Relaxed point defects in ZnGeO3 (R-3)

Each is one defect in a periodic cell, named by the atoms that it adds and removes. Nearby atoms may have rearranged, and its site needn't be the most stable one. Unless it was free, the lattice is the bulk crystal's, which may come from another functional.

One interstitial Al atom (AlGe16O48Zn16, charge +2, atomic moments summing to 0.8 μB), loosely relaxed in r2SCAN:
81
Lattice="-4.9664 -8.602 0 -9.9327 0 0 -4.9664 -2.8673 -9.2344" pbc="T T T"
Ge -14.943 -8.63 -9.09
Ge -9.959 -8.629 -9.056
Ge -12.48 -4.307 -9.082
Ge -7.532 -4.319 -9.096
O -13.956 -9.931 -8.198
O -8.974 -9.923 -8.154
O -16.56 -8.801 -8.177
O -11.604 -8.774 -8.243
O -14.297 -7.124 -8.178
O -9.347 -7.109 -8.205
O -11.511 -5.613 -8.17
O -6.557 -5.627 -8.155
O -11.806 -2.811 -8.185
O -6.862 -2.8 -8.201
O -14.102 -4.497 -8.135
O -9.128 -4.485 -8.123
Zn -5.03 -2.865 -7.564
Zn -12.468 -7.173 -7.433
Zn -7.496 -7.188 -7.405
Zn -9.983 -2.839 -7.389
Zn -17.372 -10.021 -6.488
Zn -12.399 -10.047 -6.527
Zn -14.902 -5.658 -6.426
Zn -9.874 -5.668 -6.42
O -10.515 -9.939 -5.815
O -13.216 -8.435 -5.771
O -5.89 -4.004 -5.763
O -15.564 -10.101 -5.685
O -8.2 -8.342 -5.725
O -10.833 -7.232 -5.747
O -13.075 -5.799 -5.672
O -8.016 -5.769 -5.653
O -10.795 -4.103 -5.68
O -13.301 -3.031 -5.7
O -8.458 -2.934 -5.693
O -15.775 -7.241 -5.646
Ge -14.834 -8.634 -4.814
Ge -9.818 -8.471 -4.8
Ge -7.494 -4.217 -4.826
Ge -12.388 -4.351 -4.725
Ge -4.875 -2.639 -4.747
Ge -12.327 -7.188 -4.579
Ge -7.322 -7.105 -4.476
Ge -9.974 -2.879 -4.471
O -11.327 -8.452 -3.614
O -13.849 -7.562 -3.615
O -8.945 -7.264 -3.593
O -11.717 -5.721 -3.605
O -9.003 -4.249 -3.603
O -9.318 -1.406 -3.554
O -4.205 -1.226 -3.631
O -6.38 -8.413 -3.531
O -6.556 -5.5 -3.521
O -11.599 -3.069 -3.537
O -6.846 -2.99 -3.435
O -3.918 -4.466 -3.331
Al -5.541 -4.012 -2.865
Zn -9.979 -5.814 -2.783
Zn -2.444 -1.377 -2.806
Zn -7.497 -1.238 -2.785
Zn -4.724 -6.276 -2.613
Zn -9.961 -8.629 -1.858
Zn -14.959 -8.78 -1.807
Zn -12.413 -4.276 -1.786
Zn -7.908 -4.244 -1.818
O -13.126 -8.67 -1.069
O -8.14 -8.688 -1.088
O -10.834 -7.005 -1.076
O -5.815 -7.029 -1.054
O -8.483 -5.904 -1.093
O -10.603 -4.387 -1.061
O -5.735 -4.289 -1.13
O -5.997 -1.556 -1.064
O -13.428 -5.856 -1.028
O -3.449 -2.692 -1.045
O -8.438 -2.619 -1.025
O -11.008 -1.618 -1.048
Ge -7.495 -7.186 -0.178
Ge -12.434 -7.188 -0.136
Ge -10.02 -2.89 -0.079
Ge -5.038 -2.832 -0.072

One interstitial Cl atom (ClGe16O48Zn16, charge -1), loosely relaxed in r2SCAN:
81
Lattice="-4.9664 -8.602 0 -9.9327 0 0 -4.9664 -2.8673 -9.2344" pbc="T T T"
Ge -9.887 -5.669 -9.23
Ge -14.866 -8.567 -9.111
Ge -12.355 -4.232 -9.087
Ge -9.95 -8.561 -9.013
Ge -7.378 -4.262 -8.965
O -13.943 -9.91 -8.206
O -16.489 -8.72 -8.186
O -14.18 -7.093 -8.209
O -13.968 -4.442 -8.167
O -11.735 -2.708 -8.181
O -6.76 -2.735 -8.174
O -8.939 -9.879 -8.149
O -11.565 -8.86 -8.057
O -9.231 -7.08 -8.07
O -6.349 -5.577 -8.072
O -11.37 -5.42 -8.043
O -9.011 -4.414 -8.043
Zn -12.318 -7.111 -7.584
Zn -7.388 -7.11 -7.36
Zn -9.938 -2.823 -7.352
Zn -4.93 -2.842 -7.439
Zn -12.401 -10.069 -6.455
Zn -17.41 -9.986 -6.469
Zn -9.965 -5.752 -6.399
Zn -14.87 -5.651 -6.324
O -12.861 -6.017 -5.944
O -6.098 -3.962 -5.909
O -13.383 -2.952 -5.765
O -10.562 -10.079 -5.723
O -8.272 -8.385 -5.655
O -10.833 -7.352 -5.651
O -8.145 -5.806 -5.658
O -10.826 -4.112 -5.68
O -8.568 -2.935 -5.677
O -15.639 -10.086 -5.629
O -13.303 -8.54 -5.627
O -15.857 -7.254 -5.625
Ge -12.482 -4.418 -4.941
Ge -7.561 -4.252 -4.819
Ge -14.92 -8.624 -4.726
Ge -9.894 -8.636 -4.743
Ge -12.397 -7.255 -4.561
Ge -5.042 -2.931 -4.634
O -14.255 -4.762 -4.548
Ge -7.462 -7.143 -4.446
Ge -10.055 -2.873 -4.438
O -6.723 -2.99 -3.684
O -11.856 -5.691 -3.63
O -6.857 -5.609 -3.554
O -9.05 -4.193 -3.562
O -11.715 -3.11 -3.56
O -4.283 -1.386 -3.638
O -11.432 -8.513 -3.541
O -6.485 -8.443 -3.502
O -13.997 -7.43 -3.543
O -9.078 -7.358 -3.511
O -9.385 -1.403 -3.491
Zn -4.987 -5.861 -2.916
Zn -10.017 -5.753 -2.824
Zn -7.51 -1.414 -2.794
Zn -2.498 -1.411 -2.726
Cl -4.525 -3.703 -2.45
Zn -7.441 -4.292 -1.878
Zn -14.887 -8.577 -1.79
Zn -9.91 -8.56 -1.827
Zn -12.317 -4.284 -1.776
O -13.036 -8.621 -1.055
O -10.797 -6.914 -1.103
O -5.807 -6.918 -1.053
O -8.407 -5.848 -1.078
O -10.523 -4.314 -1.067
O -8.247 -2.629 -1.06
O -8.074 -8.667 -1.044
O -13.395 -5.803 -1.006
O -10.855 -1.514 -1.002
O -5.858 -1.502 -1.004
O -3.183 -2.657 -0.778
O -5.963 -4.302 -0.548
Ge -12.403 -7.102 -0.136
Ge -7.447 -7.142 -0.145
Ge -9.865 -2.829 -0.103

One interstitial Cl atom (ClGe16O48Zn16, charge +1), loosely relaxed in r2SCAN:
81
Lattice="-4.9664 -8.602 0 -9.9327 0 0 -4.9664 -2.8673 -9.2344" pbc="T T T"
Ge -14.885 -8.589 -9.095
Ge -9.877 -5.608 -9.121
Ge -7.423 -4.262 -9.116
Ge -9.892 -8.594 -8.996
Ge -12.391 -4.225 -9.017
O -13.91 -9.894 -8.183
O -8.915 -9.906 -8.179
O -16.51 -8.732 -8.223
O -14.207 -7.075 -8.2
O -6.453 -5.583 -8.188
O -6.761 -2.77 -8.206
O -11.748 -2.704 -8.156
O -11.539 -8.808 -8.116
O -14.02 -4.453 -8.139
O -8.969 -4.405 -8.072
O -9.248 -7.088 -8.032
O -11.433 -5.495 -8.007
Zn -4.954 -2.85 -7.459
Zn -12.378 -7.153 -7.421
Zn -7.393 -7.14 -7.403
Zn -9.915 -2.816 -7.394
Zn -17.353 -10.058 -6.502
Zn -12.384 -10.074 -6.464
Zn -14.855 -5.806 -6.456
Zn -9.95 -5.8 -6.334
O -10.509 -10.121 -5.781
O -8.091 -5.883 -5.774
O -5.794 -4.166 -5.791
O -13.318 -3.042 -5.76
O -15.541 -10.157 -5.697
O -13.253 -8.493 -5.671
O -8.277 -8.491 -5.678
O -15.834 -7.373 -5.728
O -10.892 -7.361 -5.656
O -13.038 -5.884 -5.702
O -10.78 -4.16 -5.678
O -8.429 -3.033 -5.727
Ge -7.434 -4.387 -4.911
Ge -14.879 -8.675 -4.775
Ge -9.897 -8.67 -4.762
Ge -12.395 -4.365 -4.791
Ge -4.882 -2.9 -4.653
Ge -12.401 -7.245 -4.497
Ge -7.421 -7.245 -4.532
Ge -9.936 -2.919 -4.507
O -6.621 -2.939 -3.861
O -6.761 -5.742 -3.726
O -8.973 -4.3 -3.655
O -3.979 -4.25 -3.677
O -6.44 -8.52 -3.564
O -14.007 -7.451 -3.554
O -9.037 -7.422 -3.576
O -11.794 -5.728 -3.569
O -11.557 -3.106 -3.553
O -4.298 -1.456 -3.596
O -9.283 -1.449 -3.569
O -11.402 -8.535 -3.541
Zn -10.017 -5.902 -2.854
Zn -4.954 -5.852 -2.906
Zn -2.471 -1.455 -2.814
Zn -7.516 -1.345 -2.732
Cl -6.053 -3.71 -2.212
Zn -8.175 -4.247 -1.883
Zn -14.924 -8.555 -1.821
Zn -9.905 -8.607 -1.819
Zn -12.382 -4.247 -1.837
O -13.068 -8.623 -1.053
O -8.073 -8.647 -1.077
O -10.792 -6.945 -1.107
O -5.805 -6.882 -1.073
O -8.443 -5.903 -1.066
O -13.417 -5.764 -1.06
O -10.504 -4.316 -1.093
O -10.908 -1.523 -1.082
O -3.375 -2.683 -0.988
O -8.337 -2.542 -1.039
O -5.879 -1.443 -0.874
O -5.733 -4.245 -0.608
Ge -12.404 -7.11 -0.182
Ge -7.421 -7.143 -0.139
Ge -9.935 -2.797 -0.102

One interstitial Cl atom (ClGe16O48Zn16, charge +3), loosely relaxed in r2SCAN:
81
Lattice="-4.9664 -8.602 0 -9.9327 0 0 -4.9664 -2.8673 -9.2344" pbc="T T T"
Ge -9.984 -8.56 -9.152
Ge -17.41 -9.986 -9.06
Ge -14.911 -8.574 -9.117
Ge -12.465 -4.254 -9.086
Ge -7.498 -4.277 -9.095
O -13.965 -9.904 -8.238
O -11.6 -8.775 -8.197
O -9.306 -7.06 -8.192
O -14.286 -7.049 -8.225
O -6.519 -5.608 -8.205
O -11.48 -5.538 -8.165
O -9.118 -4.455 -8.175
O -14.102 -4.439 -8.202
O -6.862 -2.788 -8.174
O -9.02 -9.827 -8.063
O -16.464 -8.74 -8.079
O -11.83 -2.806 -8.048
Zn -12.434 -7.134 -7.65
Zn -5.037 -2.826 -7.487
Zn -7.493 -7.15 -7.436
Zn -9.945 -2.819 -7.401
Zn -12.433 -10.003 -6.574
Zn -14.968 -5.701 -6.562
Zn -9.89 -5.721 -6.551
Zn -17.463 -10.061 -6.313
O -13.366 -8.431 -5.852
O -10.886 -7.278 -5.793
O -15.63 -10.106 -5.659
O -10.605 -10.028 -5.747
O -8.334 -8.385 -5.71
O -13.131 -5.744 -5.739
O -10.762 -4.122 -5.699
O -5.874 -4.076 -5.699
O -8.507 -2.9 -5.742
O -15.873 -7.235 -5.635
O -8.083 -5.758 -5.605
O -13.445 -3.036 -5.582
Ge -12.346 -4.327 -4.855
Ge -7.528 -4.153 -4.862
Ge -14.916 -8.622 -4.791
Ge -9.951 -8.551 -4.782
Ge -12.441 -7.212 -4.815
Ge -5.078 -2.743 -4.57
Ge -7.481 -7.205 -4.54
Ge -9.988 -2.844 -4.47
O -11.494 -8.449 -3.641
O -6.485 -8.429 -3.556
O -13.886 -7.505 -3.631
O -9.08 -7.301 -3.573
O -11.805 -5.713 -3.643
O -8.949 -4.128 -3.585
O -11.659 -3.112 -3.558
O -6.656 -2.963 -3.639
O -9.35 -1.367 -3.555
O -4.346 -1.332 -3.589
Cl -5.106 -5.561 -3.387
O -6.753 -5.489 -3.406
O -4.299 -4.168 -3.36
Zn -9.895 -5.646 -2.81
Zn -7.513 -1.444 -2.782
Zn -2.51 -1.405 -2.774
Zn -12.483 -7.102 -2.297
Zn -15.011 -8.586 -1.819
Zn -9.895 -8.615 -1.815
Zn -7.476 -4.234 -1.767
Zn -12.451 -4.194 -1.714
O -8.102 -8.652 -1.095
O -8.472 -5.834 -1.112
O -10.604 -4.372 -1.109
O -8.35 -2.606 -1.09
O -3.418 -2.614 -1.091
O -10.974 -1.558 -1.1
O -6.016 -1.483 -1.071
O -13.14 -8.549 -0.986
O -10.885 -7.026 -1.02
O -5.839 -6.992 -1.012
O -13.307 -5.823 -0.955
O -5.696 -4.299 -0.999
Ge -7.475 -7.149 -0.18
Ge -9.975 -2.835 -0.189
Ge -5.026 -2.815 -0.15

One interstitial Cl atom (ClGe16O48Zn16, atomic moments summing to 0.9 μB), loosely relaxed in r2SCAN:
81
Lattice="-4.9664 -8.602 0 -9.9327 0 0 -4.9664 -2.8673 -9.2344" pbc="T T T"
Ge -9.908 -5.671 -9.194
Ge -14.864 -8.581 -9.097
Ge -12.367 -4.253 -9.089
Ge -9.934 -8.561 -8.996
Ge -7.405 -4.277 -9.004
O -13.927 -9.913 -8.194
O -16.486 -8.738 -8.172
O -14.195 -7.095 -8.195
O -13.99 -4.453 -8.178
O -6.774 -2.752 -8.19
O -11.738 -2.737 -8.177
O -8.933 -9.884 -8.132
O -11.568 -8.831 -8.098
O -6.388 -5.592 -8.107
O -9.023 -4.419 -8.053
O -9.245 -7.081 -8.048
O -11.406 -5.467 -8.043
Zn -12.359 -7.128 -7.488
Zn -4.943 -2.845 -7.496
Zn -7.393 -7.129 -7.363
Zn -9.939 -2.82 -7.354
Zn -17.406 -9.982 -6.465
Zn -12.432 -10.034 -6.479
Zn -14.896 -5.655 -6.362
Zn -9.946 -5.74 -6.39
O -12.944 -5.928 -5.881
O -6.031 -3.995 -5.904
O -10.583 -10.031 -5.767
O -13.387 -2.958 -5.765
O -8.287 -8.379 -5.658
O -10.877 -7.308 -5.657
O -8.129 -5.791 -5.659
O -10.797 -4.095 -5.686
O -8.527 -2.928 -5.679
O -15.62 -10.077 -5.637
O -13.3 -8.48 -5.642
O -15.86 -7.238 -5.628
Ge -12.43 -4.362 -4.907
Ge -9.915 -8.601 -4.752
Ge -7.535 -4.249 -4.811
Ge -14.917 -8.606 -4.734
Ge -5.055 -2.847 -4.7
Ge -12.41 -7.214 -4.523
Ge -7.468 -7.14 -4.455
O -14.22 -4.696 -4.408
Ge -10.017 -2.854 -4.445
O -6.67 -2.981 -3.699
O -4.303 -1.394 -3.66
O -11.83 -5.663 -3.612
O -9.021 -4.171 -3.559
O -11.689 -3.086 -3.57
O -11.434 -8.497 -3.543
O -6.485 -8.437 -3.513
O -14.001 -7.415 -3.54
O -9.084 -7.355 -3.522
O -6.858 -5.607 -3.549
O -9.36 -1.382 -3.501
Zn -5.082 -5.978 -2.786
Zn -9.978 -5.74 -2.809
Zn -7.491 -1.418 -2.795
Zn -2.509 -1.402 -2.752
Cl -4.446 -3.806 -2.525
Zn -7.456 -4.29 -1.853
Zn -14.879 -8.635 -1.786
Zn -9.93 -8.572 -1.819
Zn -12.283 -4.328 -1.752
O -8.084 -8.675 -1.059
O -13.037 -8.635 -1.052
O -10.792 -6.929 -1.087
O -8.404 -5.856 -1.077
O -10.505 -4.333 -1.066
O -8.259 -2.64 -1.064
O -5.792 -6.947 -1.047
O -13.387 -5.821 -0.983
O -10.884 -1.547 -1.024
O -5.869 -1.532 -1.01
O -3.253 -2.679 -0.825
O -5.869 -4.299 -0.643
Ge -7.445 -7.152 -0.153
Ge -12.397 -7.125 -0.124
Ge -9.877 -2.842 -0.107

One interstitial Cl atom (ClGe16O48Zn16, charge +2, atomic moments summing to 0.9 μB), loosely relaxed in r2SCAN:
81
Lattice="-4.9664 -8.602 0 -9.9327 0 0 -4.9664 -2.8673 -9.2344" pbc="T T T"
Ge -9.881 -5.644 -9.205
Ge -14.839 -8.606 -9.079
Ge -12.353 -4.281 -9.089
Ge -7.394 -4.305 -9.067
Ge -9.875 -8.62 -8.959
O -13.888 -9.926 -8.157
O -14.185 -7.101 -8.189
O -6.404 -5.615 -8.152
O -13.984 -4.487 -8.204
O -11.701 -2.782 -8.183
O -6.765 -2.798 -8.176
O -8.89 -9.926 -8.109
O -16.453 -8.773 -8.147
O -11.535 -8.785 -8.147
O -9.252 -7.087 -8.093
O -11.402 -5.543 -8.08
O -8.997 -4.437 -8.096
Zn -4.93 -2.892 -7.534
Zn -12.383 -7.14 -7.391
Zn -7.389 -7.149 -7.408
Zn -9.914 -2.84 -7.348
Zn -17.372 -9.965 -6.47
Zn -12.464 -9.98 -6.482
Zn -14.902 -5.693 -6.447
Zn -9.953 -5.71 -6.397
O -10.619 -9.97 -5.788
O -5.925 -4.044 -5.817
O -13.384 -2.947 -5.829
O -13.294 -8.383 -5.68
O -8.336 -8.379 -5.685
O -15.885 -7.23 -5.66
O -10.926 -7.232 -5.657
O -13.05 -5.781 -5.742
O -8.128 -5.766 -5.72
O -10.77 -4.059 -5.68
O -8.474 -2.905 -5.665
O -15.592 -10.061 -5.633
Ge -12.397 -4.258 -4.873
Ge -14.908 -8.573 -4.767
Ge -9.961 -8.547 -4.752
Ge -7.512 -4.253 -4.832
Ge -5.025 -2.736 -4.75
Ge -12.434 -7.125 -4.488
Ge -7.519 -7.139 -4.53
Ge -9.981 -2.816 -4.43
O -4.174 -4.219 -3.999
O -6.623 -2.96 -3.69
O -11.455 -8.447 -3.555
O -14.012 -7.384 -3.559
O -11.853 -5.587 -3.556
O -6.947 -5.614 -3.576
O -9.003 -4.154 -3.562
O -11.662 -3.03 -3.561
O -4.332 -1.385 -3.643
O -6.485 -8.377 -3.531
O -9.107 -7.335 -3.55
O -9.318 -1.336 -3.512
Zn -5.398 -6.349 -2.752
Zn -10.001 -5.737 -2.807
Zn -7.443 -1.388 -2.788
Zn -2.514 -1.359 -2.788
Cl -4.808 -4.205 -2.412
Zn -7.631 -4.31 -1.878
Zn -14.81 -8.751 -1.76
Zn -9.912 -8.587 -1.814
Zn -12.297 -4.323 -1.738
O -12.999 -8.654 -1.056
O -8.063 -8.691 -1.068
O -10.755 -6.953 -1.072
O -8.375 -5.898 -1.052
O -10.49 -4.372 -1.073
O -8.257 -2.652 -1.085
O -10.889 -1.601 -1.06
O -5.746 -7.039 -0.972
O -3.298 -2.704 -0.956
O -5.869 -1.556 -1.027
O -13.338 -5.823 -0.926
O -5.759 -4.301 -0.809
Ge -12.344 -7.158 -0.111
Ge -7.424 -7.188 -0.118
Ge -9.873 -2.873 -0.124
